Relaxed structures from a DFT study of Bi on Ge's site at the 30° Shockley partial in Ge (Fd-3m)

They can include metastable forms and reference structures, such as a clean host or a free molecule. Learned potentials proposed many of the starting structures, and made any amorphous part.

The defect in the dipole's cell (BiGe575, charge +1), relaxed in r2SCAN:
576
Lattice="21.4749 -19.7064 0.976 20.3655 19.7064 -0.8394 0 0 16.0607" pbc="T T T"
Ge 12.526 9.399 -0.321
Ge 28.773 10.254 -0.279
Ge 17.228 6.141 -0.16
Ge 26.493 6.965 -0.189
Ge 26.473 9.414 -0.197
Ge 14.862 10.224 -0.208
Ge 14.892 12.694 -0.177
Ge 21.942 2.86 -0.053
Ge 17.28 3.683 -0.093
Ge 24.243 3.687 -0.08
Ge 24.189 6.141 -0.135
Ge 19.549 6.956 -0.132
Ge 19.531 9.414 -0.145
Ge 21.849 10.232 -0.143
Ge 21.858 12.69 -0.11
Ge 17.231 13.511 -0.117
Ge 24.172 13.513 -0.14
Ge 24.209 15.969 -0.072
Ge 17.311 15.972 -0.022
Ge 19.643 16.808 -0.01
Ge 19.744 -0.418 0.087
Ge 15.2 0.401 0.073
Ge 22.041 0.405 0.063
Ge 12.936 -0.432 0.154
Ge 12.97 -2.903 0.287
Ge 26.864 -2.862 0.278
Ge 29.324 -6.96 0.434
Ge 10.749 -6.303 0.461
Ge 31.659 -6.104 0.539
Ge 10.742 -3.897 0.461
Ge 31.683 -3.605 0.506
Ge 8.412 -7.022 0.586
Ge 6.145 -2.897 0.705
Ge 34.053 -2.823 0.9
Ge 6.205 -0.412 0.881
Ge 3.95 0.426 0.98
Ge 41.304 -0.426 1.117
Ge 39.022 0.421 1.181
Ge 4.235 2.884 1.206
Ge 6.604 3.683 1.284
Ge 34.269 -0.373 1.355
Ge 6.649 6.15 1.371
Ge 34.565 3.778 1.502
Ge 34.586 6.215 1.544
Ge 8.999 6.932 1.583
Ge 11.35 10.259 1.645
Ge 32.261 3.006 1.719
Ge 29.959 7.013 1.672
Ge 29.945 9.451 1.696
Ge 9.602 -0.656 1.795
Ge 11.437 2.805 1.756
Ge 13.758 3.661 1.835
Ge 13.719 6.125 1.754
Ge 27.665 6.165 1.808
Ge 16.045 6.952 1.832
Ge 16.037 9.416 1.814
Ge 25.316 10.229 1.82
Ge 25.317 12.678 1.847
Ge 18.459 2.86 1.939
Ge 25.416 2.869 1.927
Ge 20.77 3.68 1.942
Ge 27.705 3.713 1.864
Ge 20.715 6.135 1.884
Ge 23.027 6.955 1.873
Ge 23.006 9.409 1.861
Ge 18.365 10.232 1.86
Ge 18.383 12.693 1.894
Ge 20.708 13.515 1.908
Ge 30.094 -0.386 2.017
Ge 25.546 0.413 2.017
Ge 20.767 15.973 1.989
Ge 23.086 16.806 1.964
Ge 16.286 -0.423 2.134
Ge 23.248 -0.417 2.06
Ge 11.751 0.378 2.135
Ge 18.584 0.406 2.091
Ge 18.771 -16.813 2.198
Ge 21.093 -15.985 2.176
Ge 21.059 -3.692 2.211
Ge 16.419 -2.878 2.224
Ge 23.368 -2.871 2.216
Ge 21.14 -13.526 2.25
Ge 16.528 -12.684 2.309
Ge 23.467 -12.71 2.266
Ge 16.526 -10.235 2.334
Ge 23.48 -10.248 2.298
Ge 18.837 -9.419 2.294
Ge 25.809 -9.436 2.346
Ge 18.811 -6.966 2.281
Ge 25.795 -6.972 2.324
Ge 14.173 -6.166 2.348
Ge 21.123 -6.147 2.269
Ge 14.127 -3.712 2.292
Ge 28.08 -3.683 2.317
Ge 28.123 -6.149 2.408
Ge 9.585 -3.012 2.435
Ge 30.399 -2.815 2.411
Ge 32.243 0.65 2.358
Ge 30.495 -10.287 2.515
Ge 11.897 -9.459 2.458
Ge 11.883 -7.021 2.482
Ge 32.85 -6.959 2.58
Ge 7.258 -6.218 2.614
Ge 7.281 -3.78 2.657
Ge 35.197 -6.169 2.79
Ge 7.581 0.372 2.804
Ge 35.249 -3.701 2.884
Ge 37.618 -2.894 2.956
Ge 2.836 -0.428 2.982
Ge 0.553 0.417 3.044
Ge 37.9 -0.436 3.178
Ge 35.645 0.405 3.279
Ge 7.803 2.82 3.273
Ge 35.702 2.891 3.452
Ge 10.179 6.074 3.626
Ge 33.43 7.017 3.57
Ge 10.175 3.578 3.688
Ge 31.099 3.89 3.693
Ge 31.093 6.296 3.693
Ge 12.514 6.93 3.729
Ge 12.521 9.416 3.683
Ge 28.79 10.237 3.735
Ge 26.502 6.977 3.821
Ge 26.478 9.425 3.817
Ge 14.856 10.235 3.807
Ge 14.88 12.708 3.837
Ge 14.953 2.846 3.886
Ge 28.869 2.898 3.863
Ge 17.274 3.675 3.925
Ge 24.249 3.686 3.93
Ge 17.222 6.134 3.857
Ge 24.2 6.142 3.877
Ge 19.544 6.952 3.884
Ge 19.531 9.411 3.869
Ge 21.85 10.232 3.872
Ge 21.866 12.691 3.902
Ge 17.22 13.516 3.904
Ge 24.183 13.513 3.873
Ge 24.236 15.971 3.938
Ge 28.901 0.427 3.992
Ge 21.948 2.863 3.96
Ge 17.274 15.977 3.988
Ge 19.613 16.808 4.006
Ge 19.791 -0.415 4.088
Ge 26.638 -0.412 4.075
Ge 15.076 0.395 4.123
Ge 22.087 0.409 4.063
Ge 22.224 -16.817 4.175
Ge 17.639 -15.977 4.229
Ge 24.564 -15.989 4.198
Ge 17.588 -3.697 4.233
Ge 24.552 -3.698 4.242
Ge 19.887 -2.87 4.203
Ge 12.768 -0.459 4.233
Ge 17.673 -13.52 4.296
Ge 24.621 -13.528 4.277
Ge 19.989 -12.702 4.267
Ge 26.961 -12.719 4.343
Ge 19.993 -10.244 4.298
Ge 22.313 -9.428 4.301
Ge 15.345 -6.972 4.343
Ge 22.289 -6.97 4.286
Ge 17.65 -6.15 4.289
Ge 24.61 -6.156 4.313
Ge 12.972 -2.906 4.31
Ge 26.866 -2.862 4.279
Ge 13.069 -10.26 4.434
Ge 26.986 -10.249 4.367
Ge 15.368 -9.421 4.352
Ge 29.334 -6.954 4.439
Ge 29.325 -9.438 4.49
Ge 10.701 -6.173 4.486
Ge 31.672 -6.099 4.541
Ge 10.684 -3.711 4.493
Ge 31.693 -3.604 4.465
Ge 8.409 -7.022 4.603
Ge 6.193 -2.927 4.711
Ge 6.404 -0.461 4.826
Ge 34.08 -2.853 4.885
Ge 4.104 0.406 4.943
Ge 32.315 0.643 4.923
Ge 41.233 -0.426 5.176
Ge 38.947 0.416 5.25
Ge 4.258 2.875 5.208
Ge 34.45 -0.419 5.257
Ge 6.619 3.675 5.279
Ge 6.659 6.145 5.374
Ge 34.587 3.781 5.479
Ge 32.293 2.994 5.599
Ge 34.593 6.218 5.55
Ge 9.005 6.931 5.591
Ge 29.954 7.019 5.74
Ge 29.944 9.456 5.74
Ge 11.348 10.261 5.659
Ge 11.406 2.787 5.785
Ge 13.707 6.113 5.765
Ge 27.658 6.17 5.824
Ge 16.037 6.945 5.847
Ge 16.034 9.411 5.823
Ge 25.315 10.225 5.838
Ge 30.266 -0.358 5.915
Ge 25.409 2.872 5.947
Ge 13.74 3.643 5.852
Ge 27.696 3.72 5.858
Ge 20.718 6.136 5.898
Ge 23.029 6.954 5.884
Ge 23.005 9.407 5.875
Ge 18.364 10.227 5.872
Ge 18.387 12.688 5.901
Ge 25.311 12.673 5.869
Ge 20.713 13.513 5.917
Ge 18.464 2.861 5.952
Ge 20.774 3.681 5.956
Ge 20.775 15.972 5.985
Ge 23.097 16.807 5.964
Ge 16.325 -0.425 6.1
Ge 23.217 -0.417 6.105
Ge 18.613 0.407 6.074
Ge 25.504 0.417 6.074
Ge 18.757 -16.816 6.22
Ge 21.083 -15.984 6.198
Ge 21.052 -3.693 6.223
Ge 16.424 -2.879 6.233
Ge 23.358 -2.872 6.22
Ge 21.135 -13.525 6.269
Ge 16.533 -12.681 6.317
Ge 23.461 -12.705 6.284
Ge 16.527 -10.233 6.348
Ge 23.48 -10.243 6.313
Ge 18.838 -9.419 6.31
Ge 18.809 -6.966 6.3
Ge 25.801 -6.965 6.336
Ge 21.12 -6.149 6.286
Ge 14.134 -3.715 6.314
Ge 28.094 -3.666 6.319
Ge 11.575 0.352 6.258
Ge 11.897 -9.461 6.445
Ge 25.811 -9.43 6.361
Ge 11.887 -7.025 6.444
Ge 14.179 -6.168 6.356
Ge 28.133 -6.137 6.41
Ge 30.427 -2.797 6.368
Ge 30.496 -10.289 6.525
Ge 32.843 -6.957 6.592
Ge 7.251 -6.225 6.635
Ge 9.552 -3.002 6.585
Ge 7.259 -3.789 6.707
Ge 35.187 -6.163 6.814
Ge 35.232 -3.692 6.91
Ge 2.905 -0.426 6.936
Ge 7.394 0.409 6.928
Ge 37.594 -2.885 6.98
Ge 0.62 0.417 7.01
Ge 37.748 -0.415 7.243
Ge 9.531 -0.65 7.26
Ge 7.766 2.841 7.307
Ge 35.447 0.455 7.355
Ge 35.659 2.921 7.474
Ge 10.169 6.076 7.644
Ge 33.434 7.018 7.58
Ge 10.156 3.583 7.709
Ge 31.157 3.704 7.69
Ge 31.142 6.167 7.698
Ge 12.511 6.92 7.74
Ge 12.526 9.399 7.684
Ge 26.494 6.965 7.841
Ge 26.474 9.414 7.834
Ge 14.86 10.227 7.818
Ge 28.773 10.253 7.752
Ge 14.889 12.699 7.841
Ge 29.047 0.482 7.911
Ge 14.967 2.848 7.897
Ge 28.86 2.922 7.86
Ge 17.28 3.683 7.938
Ge 24.243 3.687 7.948
Ge 17.228 6.141 7.87
Ge 24.189 6.141 7.895
Ge 19.549 6.956 7.898
Ge 19.53 9.414 7.884
Ge 21.849 10.232 7.888
Ge 21.858 12.69 7.919
Ge 17.23 13.512 7.909
Ge 24.172 13.513 7.891
Ge 21.942 2.86 7.977
Ge 17.309 15.973 7.977
Ge 24.21 15.969 7.958
Ge 19.642 16.808 8.007
Ge 19.744 -0.418 8.117
Ge 26.751 -0.404 8.051
Ge 15.2 0.401 8.104
Ge 22.041 0.405 8.092
Ge 22.239 -16.817 8.181
Ge 17.618 -15.98 8.248
Ge 24.577 -15.992 8.201
Ge 24.536 -3.693 8.245
Ge 19.885 -2.872 8.222
Ge 12.936 -0.433 8.185
Ge 17.662 -13.521 8.313
Ge 24.627 -13.531 8.284
Ge 19.981 -12.704 8.285
Ge 19.992 -10.245 8.313
Ge 22.312 -9.428 8.317
Ge 22.293 -6.969 8.3
Ge 24.615 -6.152 8.324
Ge 17.639 -6.15 8.306
Ge 17.584 -3.695 8.251
Ge 12.971 -2.903 8.319
Ge 26.848 -2.859 8.263
Ge 26.968 -12.729 8.352
Ge 26.985 -10.257 8.379
Ge 13.051 -10.242 8.449
Ge 15.362 -9.427 8.368
Ge 15.334 -6.977 8.361
Ge 29.323 -6.959 8.447
Ge 31.683 -3.602 8.437
Ge 29.324 -9.444 8.502
Ge 10.749 -6.303 8.493
Ge 10.743 -3.897 8.492
Ge 8.412 -7.023 8.617
Ge 31.657 -6.102 8.554
Ge 6.146 -2.897 8.735
Ge 34.047 -2.821 8.914
Ge 6.206 -0.412 8.911
Ge 3.95 0.425 9.009
Ge 41.303 -0.426 9.142
Ge 39.02 0.421 9.202
Ge 4.234 2.883 9.236
Ge 6.604 3.681 9.314
Ge 34.269 -0.375 9.379
Ge 6.648 6.147 9.4
Ge 34.564 3.779 9.523
Ge 34.585 6.216 9.57
Ge 8.998 6.928 9.611
Ge 32.261 3.006 9.75
Ge 29.959 7.011 9.704
Ge 29.945 9.45 9.728
Ge 11.358 10.231 9.662
Ge 9.602 -0.656 9.826
Ge 11.437 2.805 9.785
Ge 13.717 6.128 9.779
Ge 27.667 6.16 9.837
Ge 16.036 9.416 9.84
Ge 13.757 3.663 9.864
Ge 27.708 3.707 9.889
Ge 20.715 6.135 9.915
Ge 16.044 6.952 9.861
Ge 23.027 6.955 9.904
Ge 23.005 9.409 9.892
Ge 18.364 10.233 9.889
Ge 25.316 10.228 9.851
Ge 18.383 12.695 9.92
Ge 25.316 12.677 9.878
Ge 20.709 13.516 9.937
Ge 30.062 -0.313 10.011
Ge 25.545 0.415 10.043
Ge 18.459 2.86 9.97
Ge 25.416 2.87 9.956
Ge 20.771 3.679 9.973
Ge 20.762 15.974 10.012
Ge 23.083 16.806 9.991
Ge 23.247 -0.417 10.089
Ge 18.586 0.406 10.122
Ge 18.771 -16.813 10.223
Ge 21.093 -15.985 10.204
Ge 21.062 -3.692 10.24
Ge 23.373 -2.871 10.242
Ge 30.256 -2.745 10.198
Ge 16.287 -0.423 10.165
Ge 11.751 0.379 10.165
Ge 21.139 -13.527 10.279
Ge 16.528 -12.685 10.338
Ge 23.466 -12.712 10.295
Ge 23.477 -10.251 10.327
Ge 18.837 -9.419 10.324
Ge 18.812 -6.966 10.311
Ge 21.124 -6.147 10.299
Ge 14.129 -3.712 10.324
Ge 28.001 -3.697 10.32
Ge 16.421 -2.878 10.256
Ge 16.526 -10.235 10.364
Ge 25.806 -9.442 10.374
Ge 25.787 -6.977 10.352
Ge 14.174 -6.166 10.378
Ge 28.118 -6.162 10.423
Ge 32.245 0.645 10.382
Ge 30.493 -10.292 10.539
Ge 11.897 -9.459 10.489
Ge 11.883 -7.021 10.512
Ge 9.584 -3.012 10.466
Ge 32.868 -6.994 10.573
Ge 7.258 -6.218 10.644
Ge 7.28 -3.78 10.688
Ge 35.206 -6.177 10.823
Ge 7.581 0.371 10.835
Ge 35.294 -3.705 10.872
Ge 37.652 -2.893 10.969
Ge 2.835 -0.428 11.011
Ge 0.551 0.415 11.071
Ge 37.906 -0.431 11.203
Ge 35.657 0.428 11.288
Ge 7.803 2.819 11.304
Ge 35.709 2.908 11.475
Ge 33.432 7.014 11.6
Ge 10.174 3.577 11.718
Ge 31.102 3.887 11.726
Ge 10.178 6.073 11.656
Ge 31.095 6.295 11.725
Ge 12.523 9.409 11.713
Ge 12.515 6.925 11.759
Ge 26.479 9.421 11.848
Ge 14.859 10.229 11.837
Ge 28.79 10.237 11.766
Ge 14.952 2.849 11.916
Ge 28.869 2.903 11.898
Ge 17.221 6.135 11.887
Ge 24.2 6.14 11.908
Ge 19.543 6.953 11.914
Ge 26.505 6.971 11.853
Ge 19.53 9.412 11.899
Ge 21.849 10.233 11.902
Ge 14.89 12.701 11.868
Ge 21.865 12.692 11.932
Ge 17.227 13.516 11.934
Ge 24.182 13.513 11.903
Ge 28.894 0.433 12.03
Ge 21.95 2.862 11.991
Ge 17.273 3.675 11.955
Ge 24.252 3.685 11.962
Ge 17.282 15.977 12.019
Ge 24.231 15.972 11.968
Ge 19.618 16.808 12.037
Ge 19.793 -0.415 12.119
Ge 26.631 -0.406 12.107
Ge 22.09 0.408 12.095
Ge 22.221 -16.82 12.204
Ge 24.56 -15.994 12.228
Ge 19.893 -2.87 12.235
Ge 15.075 0.397 12.153
Ge 17.647 -15.971 12.257
Ge 17.676 -13.516 12.326
Ge 24.615 -13.535 12.307
Ge 19.991 -12.7 12.297
Ge 19.994 -10.242 12.328
Ge 22.314 -9.428 12.332
Ge 22.289 -6.97 12.316
Ge 17.651 -6.15 12.319
Ge 24.611 -6.157 12.345
Ge 17.592 -3.697 12.264
Ge 24.548 -3.699 12.276
Ge 12.972 -2.905 12.34
Ge 26.858 -2.853 12.316
Ge 12.768 -0.459 12.264
Ge 26.955 -12.732 12.373
Ge 26.971 -10.266 12.398
Ge 15.369 -9.421 12.382
Ge 15.346 -6.972 12.374
Bi 31.718 -3.583 12.437
Ge 13.069 -10.262 12.465
Ge 29.311 -9.473 12.521
Ge 29.288 -6.995 12.472
Ge 10.701 -6.174 12.517
Ge 10.684 -3.711 12.524
Ge 8.409 -7.022 12.634
Ge 31.669 -6.318 12.581
Ge 6.189 -2.927 12.741
Ge 34.334 -2.783 12.946
Ge 6.403 -0.461 12.856
Ge 32.316 0.63 12.948
Ge 4.102 0.405 12.974
Ge 41.234 -0.426 13.205
Ge 4.256 2.873 13.239
Ge 34.495 -0.352 13.297
Ge 38.95 0.418 13.279
Ge 6.618 3.672 13.31
Ge 6.657 6.141 13.406
Ge 34.591 3.778 13.511
Ge 32.295 2.987 13.631
Ge 34.593 6.215 13.581
Ge 9.004 6.925 13.624
Ge 11.355 10.229 13.704
Ge 11.405 2.788 13.816
Ge 13.706 6.116 13.801
Ge 29.954 7.019 13.771
Ge 29.944 9.455 13.77
Ge 13.739 3.645 13.884
Ge 27.701 3.712 13.901
Ge 20.718 6.136 13.927
Ge 27.66 6.164 13.858
Ge 16.037 6.944 13.878
Ge 23.029 6.954 13.914
Ge 16.034 9.409 13.856
Ge 23.004 9.408 13.905
Ge 18.364 10.227 13.903
Ge 25.314 10.225 13.867
Ge 18.388 12.689 13.935
Ge 25.31 12.673 13.899
Ge 20.714 13.514 13.949
Ge 30.255 -0.33 13.97
Ge 18.464 2.861 13.982
Ge 25.411 2.871 13.981
Ge 20.774 3.68 13.986
Ge 20.77 15.973 14.021
Ge 23.094 16.807 13.997
Ge 16.325 -0.424 14.13
Ge 23.22 -0.418 14.138
Ge 18.614 0.407 14.104
Ge 25.508 0.415 14.114
Ge 21.084 -15.984 14.228
Ge 18.758 -16.813 14.251
Ge 21.134 -13.525 14.299
Ge 16.534 -12.682 14.348
Ge 23.461 -12.705 14.315
Ge 23.478 -10.244 14.344
Ge 18.838 -9.419 14.341
Ge 18.809 -6.965 14.33
Ge 21.122 -6.149 14.318
Ge 14.135 -3.715 14.344
Ge 21.059 -3.693 14.257
Ge 16.425 -2.879 14.263
Ge 23.367 -2.872 14.262
Ge 11.575 0.352 14.288
Ge 16.527 -10.233 14.379
Ge 25.81 -9.433 14.394
Ge 25.797 -6.966 14.369
Ge 14.179 -6.168 14.386
Ge 28.059 -3.674 14.37
Ge 11.898 -9.463 14.476
Ge 11.887 -7.027 14.475
Ge 28.132 -6.146 14.457
Ge 30.493 -10.296 14.562
Ge 9.551 -3.002 14.614
Ge 30.35 -2.74 14.575
Ge 32.861 -6.996 14.667
Ge 7.25 -6.224 14.666
Ge 7.257 -3.788 14.737
Ge 35.201 -6.176 14.847
Ge 35.288 -3.709 15.002
Ge 37.633 -2.884 15.03
Ge 2.903 -0.425 14.968
Ge 0.619 0.417 15.042
Ge 7.393 0.409 14.959
Ge 9.53 -0.65 15.289
Ge 37.759 -0.412 15.279
Ge 7.766 2.841 15.338
Ge 35.467 0.475 15.413
Ge 35.667 2.936 15.514
Ge 33.435 7.015 15.613
Ge 10.156 3.582 15.741
Ge 31.158 3.703 15.722
Ge 10.169 6.075 15.679
Ge 31.142 6.166 15.728
Ge 12.511 6.92 15.781
Ge 14.967 2.849 15.928
Ge 28.863 2.914 15.909
Ge 29.059 0.471 15.994
Ge 26.758 -0.408 16.09
Ge 22.238 -16.817 16.213
Ge 24.576 -15.992 16.232
Ge 17.626 -15.974 16.282
Ge 17.666 -13.517 16.345
Ge 24.627 -13.531 16.315
Ge 19.984 -12.701 16.316
Ge 19.994 -10.243 16.345
Ge 22.314 -9.426 16.349
Ge 22.294 -6.968 16.332
Ge 17.639 -6.15 16.336
Ge 17.584 -3.695 16.28
Ge 24.547 -3.691 16.293
Ge 19.885 -2.872 16.252
Ge 26.967 -12.729 16.383
Ge 26.985 -10.257 16.412
Ge 15.362 -9.428 16.398
Ge 15.334 -6.978 16.392
Ge 24.616 -6.151 16.361
Ge 13.052 -10.245 16.48
Ge 29.324 -9.445 16.537
